Sr4Ag4Te3SBr4 (I4mm)

Sr4Ag4Te3SBr4 was modelled from SrAgTeCl (P4/nmm; itself a constructed crystal) by replacing Cl by Br, then replacing 25% of the Te by S in an ordered pattern.

Method
HSE06: hybrid DFT (VASP), gave the structure
r2SCAN: meta-GGA DFT (VASP), relaxed for itself
PET-OMAD-S: machine-learned potential, relaxed for itself
TPSSh: hybrid DFT (VASP), at the HSE06 geometry

Computing times, on virtual CPUs of a shared Intel Xeon server
Method | k-points | One run
HSE06 (VASP) | 2×2×2 | 5.1 min on 8 CPUs
r2SCAN (VASP) | 4×4×4 | 3.6 min on 4 CPUs
TPSSh (VASP) | 2×2×2 | 3.7 min on 8 CPUs
PET-OMAD-S | n/a | under 1 s on 1 CPU
One run is the wall time to compute the 16-atom cell from scratch, at fixed geometry with those k-points, plus any analysis of its bands, orbitals and charges, which differs between methods. Semilocal runs correct the energies, forces and stresses of HSE06 (VASP) for a coarse k-mesh, and a single run's time leaves them out.

Spin-orbit coupling is left out of the properties listed below, though the crystal holds Te. The formation energy's elemental references include the Br2 molecule and the S8 molecule. TPSSh is a global hybrid on the meta-GGA TPSS. The HSE06 k-mesh is coarse, which can put its gap about 0.1 eV off.

Structure
The crystal is tetragonal, I4mm (No. 107), with a = 6.782 Å, c = 19.416 Å. Its sites are Br 8c (0.248, 0.248, 0.0017); Sr 2a (0, 0, 0.8972), 2a (0, 0, 0.4059), 4b (0, 1/2, 0.1010); Ag 8c (0.228, 0.228, 0.2463); S 2a (0, 0, 0.1670); Te 2a (0, 0, 0.6722), 4b (0, 1/2, 0.3319).

Stability
At 0 K, PET-OMAD-S finds a vibration that is very soft or unstable.

Properties
Band gap (eV): HSE06 gives 1.77, r2SCAN gives 1.41, TPSSh gives 1.60
Formation energy (eV/atom): HSE06 gives −1.353, r2SCAN gives −1.419, PET-OMAD-S gives −1.248
Volume per atom (Å³): HSE06 gives 27.91, r2SCAN gives 27.78, PET-OMAD-S gives 26.21
Bulk modulus (GPa): PET-OMAD-S gives 36
Harmonic-mean electron mass (m_e): r2SCAN gives 0.249
Harmonic-mean hole mass (m_e): r2SCAN gives 0.66

In HSE06 the gap is direct in this ordered cell. Local-orbital LDA in the program SIESTA disagrees on the band gap, giving 0.83 eV.